Relaxed structures: F-43m AlSb(110) on Fd-3m ZnGa2O4(110)

2 cells of AlSb(110) on 1 of ZnGa2O4(110), with [001] along [1-10]; the film is strained by −4.5% and −4.5% in the plane and +3.3% along its normal. The learned potential PET-MAD placed the film on the substrate, for up to three pairs of terminations. DFT then relaxed up to 6 Å on each side of the interface, with the rest of the substrate held and the rest of the film rigid, and the same atoms of each slab alone.

The strained slab of F-43m AlSb(110) alone (22 Al and 22 Sb atoms), relaxed in r2SCAN+rVV10:
44
Lattice="5.8848 0 0 0 8.3223 0 0 0 38.4" pbc="T T F"
Sb 5.625 3.344 7.632
Sb 5.625 7.505 7.632
Al 4.352 1.263 8.512
Al 4.352 5.425 8.512
Al 0.843 3.348 10.069
Al 0.843 7.51 10.069
Sb 2.424 1.267 10.271
Sb 2.424 5.429 10.272
Sb 5.406 3.341 12.411
Sb 5.406 7.502 12.411
Al 3.845 1.26 12.488
Al 3.845 5.421 12.488
Sb 2.43 1.254 14.696
Al 0.876 3.335 14.697
Sb 2.43 5.415 14.696
Al 0.876 7.496 14.697
Al 3.818 1.254 16.948
Sb 5.372 3.334 16.948
Al 3.818 5.415 16.948
Sb 5.372 7.495 16.948
Sb 2.43 1.254 19.2
Al 0.876 3.335 19.2
Sb 2.43 5.415 19.2
Al 0.876 7.496 19.2
Al 3.818 1.254 21.452
Sb 5.372 3.334 21.452
Al 3.818 5.415 21.452
Sb 5.372 7.495 21.452
Sb 2.43 1.254 23.704
Al 0.876 3.335 23.704
Sb 2.43 5.415 23.704
Al 0.876 7.496 23.704
Al 3.845 1.26 25.912
Al 3.845 5.421 25.912
Sb 5.405 3.341 25.989
Sb 5.405 7.502 25.989
Sb 2.423 1.267 28.129
Sb 2.423 5.428 28.129
Al 0.842 3.348 28.331
Al 0.842 7.51 28.331
Al 4.351 1.263 29.888
Al 4.351 5.424 29.888
Sb 5.624 3.344 30.768
Sb 5.624 7.505 30.768
